Relaxed point defects in BiGaTeO6 (P312)

Each is one defect in a periodic cell, named by the atoms that it adds and removes. Nearby atoms may have rearranged, and its site needn't be the most stable one. Unless it was free, the lattice is the bulk crystal's, which may come from another functional.

O in place of one Ga atom (Bi8Ga7O49Te8, charge -2, atomic moments summing to 0.9 μB), loosely relaxed in r2SCAN:
72
Lattice="0 0 10.0216 5.1629 8.9424 0 -5.1629 8.9424 0" pbc="T T T"
Bi 5.15 8.929 0.063
Bi 0.042 8.971 0.099
Bi -2.567 13.37 0.059
O -0.678 4.992 1.138
O -0.759 3.643 1.306
O -3.34 11.755 1.314
O -3.263 8.98 1.438
O 4.111 10.28 1.376
O 1.656 11.678 1.409
O -0.584 13.431 1.423
O -3.52 6.11 1.458
O 1.657 6.139 1.548
O 1.856 8.921 1.529
O -0.96 10.537 1.463
O -0.877 16.184 1.474
O -0.801 7.407 1.582
Ga -2.547 7.49 2.519
Te 2.649 10.421 2.518
Te -2.645 10.487 2.5
Ga 0.025 11.871 2.516
Te 0.059 14.877 2.538
Ga 2.668 7.465 2.576
Te 0.112 6.066 2.679
O -1.573 6.121 3.59
O -1.897 9.007 3.576
O 3.289 8.968 3.639
O 0.975 10.524 3.576
O 3.393 11.719 3.627
O -1.633 11.764 3.573
O 0.733 13.414 3.587
O -1.542 14.993 3.605
O 0.958 16.203 3.604
O 0.669 4.615 3.667
O 1.023 7.348 3.737
O -4.094 10.546 3.671
Bi -5.082 9.046 4.938
Bi -2.5 4.366 4.952
Bi 2.497 4.415 4.969
Bi -0.038 9.009 5.005
O 1.88 8.972 6.441
O 4.154 10.594 6.441
O 1.637 11.728 6.415
O -0.688 13.454 6.419
O 1.585 15.033 6.409
O -0.93 16.248 6.425
O -0.627 4.488 6.46
O 1.601 6.088 6.47
O -0.905 7.257 6.477
O -3.219 8.963 6.459
O -1.021 10.601 6.457
O -3.516 11.71 6.477
Ga -0.007 2.969 7.541
Te 0.016 5.947 7.547
Ga -2.58 7.416 7.515
Ga 2.584 7.442 7.516
Te 2.557 10.418 7.5
Ga -0.036 11.929 7.48
Te -0.014 14.932 7.455
Te -2.595 10.405 7.562
O 0.672 4.479 8.626
O -1.611 6.053 8.585
O 0.935 7.233 8.632
O -1.918 8.963 8.625
O 3.212 8.987 8.594
O -4.206 10.556 8.602
O 0.975 10.615 8.58
O -1.671 11.732 8.618
O 3.464 11.749 8.569
O 0.619 13.427 8.554
O -1.566 15.066 8.573
O 0.961 16.131 8.59
Bi 2.395 13.348 9.895

O in place of one Bi atom (Bi7Ga8O49Te8, charge -1), loosely relaxed in r2SCAN:
72
Lattice="0 0 10.0216 5.1629 8.9424 0 -5.1629 8.9424 0" pbc="T T T"
Bi 2.504 4.385 0.006
Bi -0.02 8.986 0.007
O 0.195 16.865 0.182
O -0.659 16.17 0.91
O -0.631 4.516 1.431
O -3.418 5.999 1.427
O -0.66 13.453 1.375
O 1.6 6.146 1.454
O -0.857 7.298 1.476
O -3.131 8.981 1.463
O 1.878 9.005 1.472
O -0.992 10.617 1.471
O 4.108 10.705 1.474
O -3.493 11.766 1.527
O 1.605 11.776 1.46
Te 0.117 14.868 2.413
Ga -0.016 2.955 2.527
Te 0.008 5.942 2.532
Ga -2.53 7.486 2.483
Te -2.6 10.402 2.544
Te 2.58 10.49 2.516
Ga -0.043 11.92 2.534
Ga 2.451 7.543 2.562
O -1.519 15.233 3.289
O 0.958 16.208 3.486
O 0.665 4.484 3.619
O -1.585 6.088 3.588
O 3.26 9.017 3.572
O -4.211 10.547 3.636
O 0.978 10.591 3.599
O -1.687 11.731 3.637
O 0.606 13.458 3.594
O 0.914 7.231 3.66
O -1.903 8.989 3.675
O 3.456 11.813 3.678
Bi 2.561 4.449 5.041
Bi 5.151 8.928 5.037
Bi 2.584 13.39 5.041
Bi -0.028 8.962 5.055
O -0.708 4.501 6.438
O 1.897 8.966 6.376
O 4.199 10.554 6.402
O 1.683 11.709 6.434
O -3.461 11.835 6.372
O -0.645 13.411 6.432
O 1.534 6.1 6.459
O -0.986 7.282 6.46
O -3.301 9.018 6.49
O -1.008 10.586 6.451
O -0.985 16.155 6.473
O 1.526 15.148 6.577
Ga -0.011 2.97 7.52
Te -0.055 5.975 7.524
Te 2.599 10.365 7.515
Te -2.599 10.48 7.543
Ga 0.033 11.899 7.518
Ga -2.624 7.506 7.597
Ga 2.536 7.454 7.557
Te -0.085 14.857 7.565
O 3.488 11.726 8.534
O 1.033 1.788 8.571
O 0.603 4.532 8.605
O -1.646 6.112 8.608
O 0.854 7.283 8.599
O 3.166 8.936 8.571
O -1.911 9.007 8.594
O 0.976 10.564 8.574
O -1.617 11.762 8.603
O 0.665 13.421 8.609
O -1.698 14.935 8.587
O 0.824 16.125 8.751
Bi 2.629 13.318 10.005

O in place of one Bi atom (Bi7Ga8O49Te8, charge -3, atomic moments summing to 1.7 μB), loosely relaxed in r2SCAN:
72
Lattice="0 0 10.0216 5.1629 8.9424 0 -5.1629 8.9424 0" pbc="T T T"
Bi -2.489 4.427 0.04
Bi 0.027 8.92 0.004
Bi -2.593 13.312 0.035
O 4.787 8.648 0.35
O 3.944 7.808 0.675
O -0.812 13.285 1.318
O -0.508 4.533 1.437
O -0.967 10.466 1.444
O 4.068 10.782 1.423
O 1.585 11.792 1.44
O -3.325 5.906 1.502
O -0.82 7.264 1.513
O -3.163 8.853 1.466
O -3.47 11.678 1.472
O 1.695 6.209 1.566
O 1.8 9.031 1.585
Te 0 14.949 2.41
Ga 0.024 2.943 2.519
Ga -2.529 7.378 2.523
Te -2.596 10.3 2.494
Te 2.578 10.537 2.52
Ga -0.087 11.908 2.463
Te 0.076 5.945 2.577
Ga 2.464 7.562 2.755
O 0.466 13.466 3.528
O -1.664 2.892 3.638
O 0.774 4.475 3.615
O -1.52 6.031 3.632
O 3.334 9.063 3.555
O -4.205 10.488 3.572
O 1.001 10.661 3.627
O -1.686 11.624 3.584
O 3.514 6.269 3.679
O -4.102 7.167 3.672
O 0.86 7.278 3.748
O -1.902 8.92 3.663
Bi -5.076 8.827 5.027
Bi -2.471 13.433 5
Bi 2.49 13.432 5.018
Bi -0.062 9.029 5.073
O 1.886 8.923 6.334
O -0.766 4.51 6.365
O 1.583 6.044 6.414
O -0.929 7.3 6.449
O -3.225 9.002 6.45
O 4.179 10.516 6.374
O 1.644 11.681 6.416
O -3.492 11.787 6.392
O 1.622 15.067 6.448
O -1.026 10.649 6.473
O -0.573 13.441 6.476
O -0.913 16.151 6.473
Ga -0.033 2.924 7.478
Te -0.038 5.929 7.472
Ga 2.584 7.394 7.517
Te 2.584 10.346 7.469
Ga -2.608 7.486 7.594
Te -2.624 10.486 7.555
Ga 0.037 11.923 7.563
Te 0.058 14.9 7.592
O 0.559 4.472 8.523
O 3.125 8.915 8.522
O 3.464 11.695 8.489
O -1.595 6.122 8.591
O 0.919 7.194 8.563
O -1.86 9.026 8.576
O 0.959 10.524 8.554
O -4.159 10.663 8.583
O -1.631 11.779 8.635
O 0.753 13.415 8.634
O -1.6 14.931 8.581
O 0.961 16.16 8.627

O in place of one Bi atom (Bi7Ga8O49Te8, charge -5), loosely relaxed in r2SCAN:
72
Lattice="0 0 10.0216 5.1629 8.9424 0 -5.1629 8.9424 0" pbc="T T T"
Bi -0.024 8.95 0.009
Bi 2.465 13.483 0.021
Bi -2.369 13.663 0.1
O -0.38 16.24 0.859
O 3.378 6.886 0.952
O -0.38 13.374 1.234
O -3.099 9.092 1.439
O -0.882 10.641 1.384
O 4.227 10.553 1.413
O 1.76 11.709 1.4
O -0.87 4.482 1.504
O 1.34 6.004 1.479
O -0.96 7.302 1.493
O 1.778 8.967 1.461
O -3.423 11.908 1.47
O -3.337 6.142 1.582
Ga 0.001 2.934 2.436
Te 2.677 10.354 2.437
Te 0.097 15.012 2.435
Te -2.499 10.537 2.451
Ga 0.139 11.955 2.485
Te -0.172 5.929 2.576
Ga 2.4 7.352 2.57
Ga -2.558 7.643 2.575
O 3.301 8.844 3.463
O -1.545 11.842 3.502
O 0.501 4.483 3.634
O 0.733 7.304 3.603
O -1.77 9.143 3.612
O 1.076 10.537 3.551
O -4.065 10.67 3.577
O 3.562 11.592 3.628
O 0.877 13.354 3.588
O -1.681 6.158 3.699
O -4.076 7.547 3.72
O 3.128 6.091 3.766
Bi 2.497 4.524 4.976
Bi -5.06 9.032 4.978
Bi 0.021 9.016 5.041
Bi 2.582 13.282 4.978
O -3.48 6.034 6.315
O -0.637 13.48 6.311
O 1.562 2.732 6.448
O 1.62 6.167 6.442
O -3.238 8.958 6.433
O 1.937 9.002 6.404
O -1.079 10.604 6.43
O 1.579 11.685 6.442
O -0.826 16.283 6.378
O -0.609 4.531 6.514
O -0.861 7.301 6.493
O 4.114 10.692 6.502
Te 0.081 14.912 7.4
Ga -2.549 7.443 7.502
Ga 2.663 7.518 7.511
Ga -0.08 11.922 7.471
Te 0.062 5.961 7.563
Te 2.568 10.439 7.575
Te -2.675 10.458 7.578
Ga -0.005 2.978 7.653
O -1.557 15.001 8.4
O 0.648 13.412 8.483
O 1.04 16.074 8.505
O -1.534 6.132 8.631
O 0.99 7.273 8.619
O -1.882 8.999 8.556
O 3.183 9.006 8.602
O 0.91 10.566 8.589
O -1.678 11.788 8.575
O 3.411 11.828 8.63
O 0.732 4.543 8.654
O -4.192 10.594 8.655

O in place of one Bi atom (Bi7Ga8O49Te8, charge -2, atomic moments summing to 0.9 μB), loosely relaxed in r2SCAN:
72
Lattice="0 0 10.0216 5.1629 8.9424 0 -5.1629 8.9424 0" pbc="T T T"
Bi -0.021 8.969 0
O -0.385 17.105 0.627
O 4.153 7.204 1.326
O -0.661 4.514 1.426
O -0.895 7.27 1.449
O -3.118 8.993 1.426
O -0.958 10.624 1.434
O 4.133 10.665 1.436
O 1.638 11.779 1.449
O -0.652 13.456 1.447
O 1.587 6.112 1.472
O 1.851 8.99 1.474
O -3.462 11.796 1.486
O 1.612 15.018 1.455
Ga -0.01 2.948 2.482
Te -0.018 5.942 2.527
Ga -2.577 7.499 2.467
Te -2.576 10.409 2.499
Te 2.61 10.456 2.488
Ga 0.003 11.905 2.532
Te 0.062 14.858 2.546
Ga 2.486 7.487 2.56
O -1.575 15.102 3.498
O 0.911 16.24 3.547
O 0.64 4.49 3.609
O -1.623 6.101 3.571
O 0.893 7.241 3.641
O -1.885 8.987 3.635
O 3.26 8.968 3.559
O -4.174 10.569 3.584
O 1.006 10.579 3.587
O -1.646 11.718 3.607
O 3.502 11.738 3.641
O 0.658 13.433 3.642
Bi -0.009 0.028 5.043
Bi -0.022 8.972 5.033
Bi -2.589 13.378 5.041
Bi -2.54 4.441 5.051
O -0.643 4.502 6.449
O 1.597 6.104 6.446
O -0.929 7.268 6.442
O -3.249 8.993 6.419
O 1.896 8.974 6.372
O -1.013 10.61 6.434
O 4.169 10.598 6.421
O 1.657 11.718 6.439
O -3.48 11.788 6.386
O -0.656 13.446 6.428
O 1.604 15.023 6.373
O -0.923 16.202 6.42
Te 0.006 5.975 7.518
Ga -2.614 7.452 7.533
Ga 2.604 7.47 7.537
Te -2.608 10.444 7.531
Te 2.576 10.385 7.522
Ga 0 11.923 7.507
Te 0.029 14.914 7.513
Ga 0.005 2.957 7.552
O -1.863 8.988 8.543
O 3.464 11.77 8.549
O -1.604 14.991 8.548
O 0.675 4.522 8.602
O -1.589 6.082 8.58
O 0.917 7.27 8.597
O 3.176 8.969 8.562
O 0.95 10.571 8.577
O -4.142 10.657 8.563
O -1.642 11.76 8.594
O 0.682 13.416 8.578
O 0.97 16.132 8.56
Bi -2.595 13.379 10.004
Bi 2.578 13.377 9.994

O in place of one Bi atom (Bi7Ga8O49Te8, charge -4, atomic moments summing to 0.9 μB), loosely relaxed in r2SCAN:
72
Lattice="0 0 10.0216 5.1629 8.9424 0 -5.1629 8.9424 0" pbc="T T T"
Bi -0.056 8.957 0.006
Bi 2.523 13.481 0.029
Bi -2.411 13.652 0.094
O 3.362 6.952 0.852
O -0.394 16.214 0.982
O -3.116 9.043 1.444
O -0.913 10.636 1.424
O 4.174 10.583 1.404
O 1.709 11.768 1.445
O -0.512 13.404 1.374
O -0.837 4.48 1.524
O 1.364 5.994 1.467
O -0.925 7.297 1.527
O 1.734 9.008 1.463
O -3.438 11.869 1.481
O -3.333 6.067 1.593
Ga -0.004 2.923 2.447
Te 2.638 10.392 2.446
Ga 2.422 7.401 2.475
Te -2.537 10.488 2.471
Ga 0.076 11.938 2.532
Te 0.101 14.952 2.524
Te -0.129 5.918 2.595
Ga -2.562 7.584 2.567
O 3.407 6.081 3.524
O 3.274 8.869 3.454
O 0.558 4.462 3.644
O 0.852 7.232 3.632
O -1.814 9.089 3.629
O -4.116 10.619 3.579
O 1.054 10.572 3.587
O 3.547 11.618 3.635
O -1.605 11.79 3.571
O -1.64 6.154 3.721
O -4.137 7.437 3.708
O 0.751 13.407 3.653
Bi 0.037 0.073 4.988
Bi 2.567 4.514 4.983
Bi 0.024 8.993 5.036
Bi 2.604 13.303 5.026
O -3.483 6.043 6.346
O -0.613 13.45 6.326
O -0.859 16.23 6.337
O 1.6 6.173 6.415
O -3.25 9.001 6.4
O 1.947 9.012 6.392
O -1.023 10.598 6.421
O -3.514 11.777 6.402
O -0.639 4.551 6.491
O -0.889 7.321 6.479
O 4.147 10.695 6.456
O 1.628 11.708 6.465
Te 0.063 14.907 7.423
Te 0.043 5.998 7.544
Ga -2.582 7.474 7.503
Ga 2.656 7.505 7.498
Te -2.632 10.476 7.536
Ga -0.031 11.917 7.498
Ga 0.008 3.01 7.602
Te 2.603 10.432 7.57
O -1.588 14.973 8.381
O -1.892 9.012 8.539
O 0.653 13.429 8.529
O 0.986 16.124 8.494
O 0.715 4.569 8.622
O -1.546 6.16 8.622
O 0.981 7.299 8.602
O 3.24 8.991 8.564
O -4.169 10.639 8.575
O 0.949 10.559 8.599
O -1.651 11.782 8.567
O 3.453 11.817 8.609

O in place of one Te atom (Bi8Ga8O49Te7, charge +2, atomic moments summing to 1.8 μB), loosely relaxed in r2SCAN:
72
Lattice="0 0 10.0216 5.1629 8.9424 0 -5.1629 8.9424 0" pbc="T T T"
Bi -2.568 4.476 0.042
Bi -0.033 9.038 0.082
O -0.9 10.672 1.307
O -3.58 11.253 1.296
O 1.651 6.113 1.415
O -3.124 9.078 1.361
O -0.649 13.543 1.402
O -0.545 4.393 1.485
O -3.513 6.227 1.47
O -0.883 7.251 1.48
O 1.862 8.997 1.453
O 4.115 10.58 1.486
O 1.598 11.788 1.478
O -0.918 16.291 1.479
O -2.83 10.306 1.888
Te 0.076 5.914 2.499
Ga 2.581 7.473 2.537
Te 2.499 10.465 2.539
Te 0.035 14.958 2.503
Ga -0.179 11.945 2.561
Ga -0.009 2.852 2.688
Ga -2.457 7.481 2.67
O 0.838 4.438 3.588
O -1.518 5.983 3.582
O 0.96 7.211 3.61
O -4.221 7.359 3.596
O 3.19 9.005 3.619
O 0.891 10.583 3.606
O 3.43 11.756 3.633
O 0.693 13.51 3.565
O -1.582 15.066 3.625
O -1.697 11.988 3.722
O 0.822 1.6 3.801
O -1.819 8.845 3.794
Bi -0.003 0.081 4.963
Bi -0.059 8.932 4.969
Bi -2.507 13.395 4.955
Bi 2.542 13.428 4.993
O -0.675 4.492 6.401
O 1.654 6.01 6.366
O -0.924 7.256 6.41
O -3.313 8.993 6.409
O 1.902 8.99 6.414
O -0.966 10.547 6.393
O 4.164 10.577 6.431
O -3.447 11.842 6.372
O 1.644 11.757 6.438
O -0.72 13.472 6.417
O 1.569 15.088 6.437
O -0.944 16.221 6.46
Te -2.581 10.45 7.446
Ga -0.006 3.011 7.48
Te -0.022 5.935 7.48
Ga 2.562 7.447 7.451
Ga -2.594 7.462 7.519
Te 2.559 10.45 7.503
Ga 0.001 11.91 7.492
Te 0.007 14.924 7.518
O 0.942 7.254 8.478
O -1.935 9.005 8.545
O -4.191 10.61 8.487
O -1.655 11.759 8.52
O 0.683 4.52 8.57
O -1.609 6.088 8.568
O 3.236 8.965 8.575
O 0.976 10.568 8.589
O 3.499 11.736 8.594
O 0.665 13.451 8.566
O -1.622 15.02 8.61
O 0.88 16.237 8.612
Bi 5.025 9.006 9.949
Bi -2.499 13.461 9.947

O in place of one Te atom (Bi8Ga8O49Te7, charge +4), loosely relaxed in r2SCAN:
72
Lattice="0 0 10.0216 5.1629 8.9424 0 -5.1629 8.9424 0" pbc="T T T"
Bi -2.574 4.484 0.059
Bi -0.027 9 0.078
O -0.965 10.685 1.304
O -3.566 11.275 1.321
O -3.112 9.078 1.415
O -0.656 13.539 1.431
O -0.569 4.397 1.53
O 1.645 6.103 1.495
O -0.877 7.272 1.511
O 1.86 8.971 1.523
O 4.104 10.57 1.513
O -0.914 16.288 1.505
O -3.5 6.248 1.556
O 1.547 11.746 1.552
O -2.772 10.336 1.903
Te 0.048 5.918 2.537
Te 0.026 14.96 2.531
Ga 2.592 7.458 2.572
Te 2.502 10.444 2.579
Ga -0.21 11.946 2.605
Ga -0.003 2.827 2.72
Ga -2.437 7.55 2.73
O 0.82 4.445 3.637
O -1.527 6.019 3.625
O 0.669 13.518 3.607
O 0.942 7.269 3.687
O -4.25 7.422 3.673
O 3.251 8.975 3.688
O 0.865 10.493 3.693
O 3.413 11.735 3.664
O -1.591 15.062 3.667
O -1.73 11.965 3.764
O 0.809 1.539 3.859
O -1.715 8.9 3.856
Bi -0.025 0.065 4.971
Bi -0.034 8.889 4.978
Bi -2.511 13.407 4.953
Bi 2.545 13.434 4.982
O 1.685 5.989 6.322
O 1.786 8.969 6.32
O -0.931 10.482 6.335
O -3.446 11.839 6.33
O -0.66 4.493 6.392
O -0.875 7.292 6.352
O -3.382 8.98 6.351
O 4.159 10.508 6.378
O 1.641 11.754 6.404
O -0.716 13.498 6.375
O 1.591 15.103 6.408
O -0.9 16.315 6.36
Ga 2.56 7.444 7.388
Te -2.589 10.441 7.388
Ga 0.003 2.999 7.466
Te 0.011 5.929 7.463
Ga -2.589 7.461 7.498
Te 2.525 10.444 7.467
Ga 0.007 11.927 7.467
Te 0.026 14.947 7.476
O 0.958 7.251 8.449
O -1.658 11.762 8.444
O -1.592 6.099 8.522
O -1.922 9.001 8.472
O 3.206 8.956 8.484
O -4.183 10.591 8.453
O 3.498 11.723 8.534
O 0.669 13.471 8.532
O -1.607 15.067 8.518
O 0.7 4.51 8.556
O 0.961 10.566 8.564
O 0.889 16.251 8.583
Bi 5.033 9.009 9.946
Bi -2.473 13.486 9.914

O in place of one Te atom (Bi8Ga8O49Te7, charge -2, atomic moments summing to 1.8 μB), loosely relaxed in r2SCAN:
72
Lattice="0 0 10.0216 5.1629 8.9424 0 -5.1629 8.9424 0" pbc="T T T"
Bi -2.545 4.492 0.048
Bi -0.083 9.108 0.089
O -0.84 10.809 1.123
O -3.687 11.25 1.297
O -0.634 13.587 1.35
O -0.544 4.386 1.401
O 1.66 6.089 1.378
O -3.515 6.234 1.403
O -0.887 7.216 1.438
O 4.269 7.4 1.434
O -3.136 9.024 1.354
O 1.833 9.009 1.415
O 1.673 11.828 1.418
O 4.095 10.564 1.466
O -2.918 10.284 1.959
Te 0.065 5.882 2.45
Ga 2.575 7.483 2.481
Te 2.485 10.477 2.505
Ga -0.159 11.944 2.457
Te 0.053 14.993 2.466
Ga -2.453 7.52 2.643
Ga 0.013 2.83 2.661
O 0.789 4.434 3.521
O -1.538 5.928 3.527
O 0.878 10.628 3.516
O 0.71 13.523 3.508
O -1.546 15.116 3.547
O 0.95 7.174 3.555
O -4.184 7.321 3.562
O 3.138 9.026 3.578
O 3.396 11.788 3.591
O -1.646 11.975 3.599
O 0.74 1.64 3.839
O -1.789 8.789 3.759
Bi -0.025 0.094 4.943
Bi -0.101 8.896 4.896
Bi -2.488 13.363 4.899
Bi 2.53 13.429 4.99
O -0.694 4.534 6.444
O -0.98 7.27 6.447
O -0.994 10.559 6.416
O -3.472 11.815 6.416
O -0.964 1.685 6.475
O 1.578 6.112 6.455
O -3.312 8.999 6.454
O 2.027 8.968 6.505
O 1.686 11.728 6.467
O -0.624 13.415 6.453
O 1.563 15.064 6.491
O -0.978 16.121 6.581
Ga 0.007 3.039 7.493
Te -0.018 5.995 7.517
Ga -2.625 7.471 7.532
Te 2.612 10.417 7.539
Te -2.592 10.454 7.46
Ga 0.026 11.881 7.494
Ga 2.564 7.431 7.564
Te -0.01 14.864 7.578
O -4.173 10.645 8.545
O -1.645 11.76 8.527
O 0.67 4.541 8.596
O -1.609 6.125 8.601
O 0.907 7.297 8.581
O -1.96 9.018 8.584
O 0.999 10.559 8.606
O 3.514 11.736 8.634
O 0.694 13.411 8.625
O 3.282 8.974 8.683
O -1.638 14.916 8.697
O 0.884 16.195 8.66
Bi 5.107 9.034 9.992
Bi -2.512 13.334 10.012

O in place of one Te atom (Bi8Ga8O49Te7, charge -4), loosely relaxed in r2SCAN:
72
Lattice="0 0 10.0216 5.1629 8.9424 0 -5.1629 8.9424 0" pbc="T T T"
Bi -2.571 4.493 0.002
Bi 0.13 9.003 0.038
Bi 0.011 17.754 0.089
Bi 2.46 4.482 0.156
O -0.633 10.605 1.016
O -3.503 8.759 1.278
O 1.467 6.281 1.442
O 2.139 9.018 1.4
O 1.834 11.774 1.425
O -0.72 13.317 1.44
O -0.954 16.06 1.437
O -0.795 1.698 1.541
O -0.761 4.659 1.492
O -1.033 7.448 1.499
O 1.538 14.862 1.473
O 1.699 3.215 1.578
Ga -0.014 11.695 2.326
Ga -2.785 7.536 2.422
Te -0.107 6.136 2.532
Te 2.729 10.462 2.516
Ga 0.152 3.076 2.556
Ga 2.613 7.464 2.571
Te -0.082 14.746 2.552
O -2.217 10.172 2.961
O 1.088 10.485 3.499
O -1.721 14.896 3.533
O -1.696 6.265 3.605
O 0.875 7.461 3.575
O 3.413 9.002 3.584
O 3.488 11.824 3.61
O 0.56 13.254 3.589
O 0.836 16.047 3.601
O 0.52 4.749 3.67
O -1.423 11.149 3.694
O -2.369 8.999 3.818
O 0.887 2.262 4.126
Bi -2.849 12.865 4.778
Bi -4.851 9.22 4.885
Bi -0.067 9.049 4.988
Bi 2.529 13.447 4.95
O 1.602 5.913 6.292
O 1.821 8.969 6.251
O -0.848 16.281 6.333
O -0.73 4.436 6.409
O -3.515 6.163 6.406
O -0.89 7.266 6.376
O 4.191 10.534 6.411
O 1.665 11.738 6.353
O -0.603 13.472 6.392
O -3.209 9.036 6.55
O -1.031 10.66 6.5
O -3.523 11.737 6.619
Ga 2.601 7.364 7.307
Te 0.041 5.894 7.416
Te 2.537 10.378 7.41
Te 0.013 14.958 7.43
Ga -2.517 7.463 7.531
Ga -0.009 12.011 7.517
Ga -0.056 2.913 7.584
Te -2.547 10.458 7.68
O 1.005 7.155 8.411
O 3.098 8.914 8.419
O -1.545 6.109 8.528
O 0.951 10.592 8.475
O 0.73 13.502 8.548
O -1.535 15.111 8.485
O 0.557 4.45 8.6
O -4.171 7.262 8.574
O -1.806 8.98 8.63
O 3.445 11.65 8.559
O -4.167 10.541 8.704
O -1.657 11.813 8.66

O in place of one Te atom (Bi8Ga8O49Te7, charge -6), loosely relaxed in r2SCAN:
72
Lattice="0 0 10.0216 5.1629 8.9424 0 -5.1629 8.9424 0" pbc="T T T"
Bi 2.552 13.361 0.015
Bi 0.13 8.99 0.075
Bi 0.015 17.78 0.124
O -0.571 13.319 1.231
O 2.136 8.965 1.327
O -0.726 10.335 1.343
O -0.988 16.021 1.321
O -0.737 4.591 1.399
O 1.47 6.234 1.352
O -3.576 8.847 1.432
O 1.793 11.692 1.357
O 1.58 14.95 1.385
O -0.826 1.713 1.483
O 1.656 3.184 1.473
O -1.05 7.391 1.451
Te -0.042 14.734 2.412
Te -0.1 6.079 2.473
Ga 2.593 7.425 2.549
Ga -2.738 7.607 2.493
Te 2.685 10.418 2.467
Ga -0.249 11.672 2.476
O -2.441 12.036 2.485
Ga 0.059 3.048 2.589
O -1.687 14.831 3.408
O -1.7 6.121 3.529
O 0.845 7.412 3.475
O 3.446 8.957 3.474
O 1.114 10.448 3.475
O 0.638 13.289 3.46
O 0.796 15.996 3.539
O 0.54 4.682 3.566
O 3.456 11.809 3.559
O -2.445 8.746 4.002
O 0.879 2.169 4.055
O -1.04 11.336 4.219
Bi -2.691 12.717 4.615
Bi -4.572 9.107 4.775
Bi -0.457 9.289 4.809
Bi 2.514 13.42 4.923
O 1.562 6.035 6.297
O 1.824 9.013 6.314
O -0.883 16.221 6.342
O -0.719 4.458 6.405
O -3.541 6.139 6.406
O 4.202 10.556 6.423
O 1.663 11.754 6.403
O -0.623 13.416 6.41
O -0.964 7.273 6.454
O -3.474 11.656 6.633
O -3.239 9.005 6.661
O -1.008 10.509 6.709
Ga 2.547 7.434 7.274
Te 0.031 5.937 7.412
Te 2.572 10.369 7.42
Te -0.012 14.923 7.414
Ga -0.04 2.927 7.531
Ga 0.012 11.966 7.538
Ga -2.536 7.415 7.598
Te -2.586 10.426 7.789
O 0.648 4.46 8.545
O 1 7.141 8.491
O 3.147 8.911 8.462
O -1.592 15.071 8.471
O -1.547 6.05 8.576
O 1.013 10.636 8.567
O 3.484 11.673 8.566
O 0.684 13.494 8.552
O 0.941 16.16 8.584
O -1.649 11.796 8.75
O -1.926 8.943 8.789
O -4.196 10.589 8.79
Bi 2.567 4.658 9.997

O in place of one Te atom (Bi8Ga8O49Te7, charge -8), loosely relaxed in r2SCAN:
72
Lattice="0 0 10.0216 5.1629 8.9424 0 -5.1629 8.9424 0" pbc="T T T"
Bi -2.701 4.782 0.149
Bi -0.317 9.135 0.127
Bi -2.414 12.887 0.191
Bi 0.124 0.546 0.37
O -2.933 8.885 0.474
O -0.851 11.173 0.776
O 1.305 2.525 0.978
O -0.511 13.774 1.314
O -0.87 4.459 1.355
O 1.564 5.932 1.446
O 1.551 8.893 1.365
O 1.691 12.133 1.436
O 4.19 7.462 1.531
O -3.566 6.371 1.633
O -0.96 7.135 1.551
O -2.475 9.153 1.841
Ga -0.071 12.072 2.259
Ga 2.4 7.449 2.418
Te 2.575 10.491 2.424
O 0.241 0.791 2.535
Te -0.049 5.732 2.458
Ga -3.279 10.789 2.618
Te -0.064 15.096 2.612
Ga -2.467 7.468 2.869
O -1.865 12.063 2.971
O 0.802 10.665 3.276
O 0.636 4.414 3.59
O -1.631 5.855 3.632
O 3.457 6.133 3.563
O 0.804 7.114 3.576
O 2.832 8.917 3.623
O 0.576 13.542 3.59
O 0.881 16.283 3.797
O 3.334 11.523 3.916
O -1.792 8.708 4.048
O -3.698 10.958 4.395
Bi -0.114 0.473 4.695
Bi -2.717 13.064 4.761
Bi 0.095 8.849 4.854
Bi 2.534 13.274 5.004
O -1.144 10.778 6.173
O -0.9 7.291 6.358
O -3.467 9.021 6.354
O -0.623 13.507 6.395
O -0.785 4.57 6.533
O 1.577 6.114 6.467
O 1.614 11.687 6.526
O 1.597 15.048 6.451
O -0.927 16.277 6.501
O 1.526 3.04 6.611
O 1.99 8.988 6.554
O 4.104 10.728 6.604
Te -2.693 10.482 7.29
Ga -2.636 7.507 7.405
Ga -0.064 11.963 7.447
Te 0.017 6.049 7.54
Te -0.031 14.951 7.523
Ga 2.613 7.45 7.608
Ga -0.11 3.09 7.686
Te 2.542 10.41 7.671
O -1.819 9.08 8.213
O -1.729 11.734 8.403
O -4.194 10.579 8.503
O -1.583 6.293 8.564
O 0.907 7.358 8.601
O 0.854 10.543 8.601
O 0.608 13.433 8.572
O -1.606 15.01 8.611
O 0.954 16.2 8.607
O 0.573 4.592 8.684
O 3.232 9.018 8.741
O 3.396 11.773 8.792
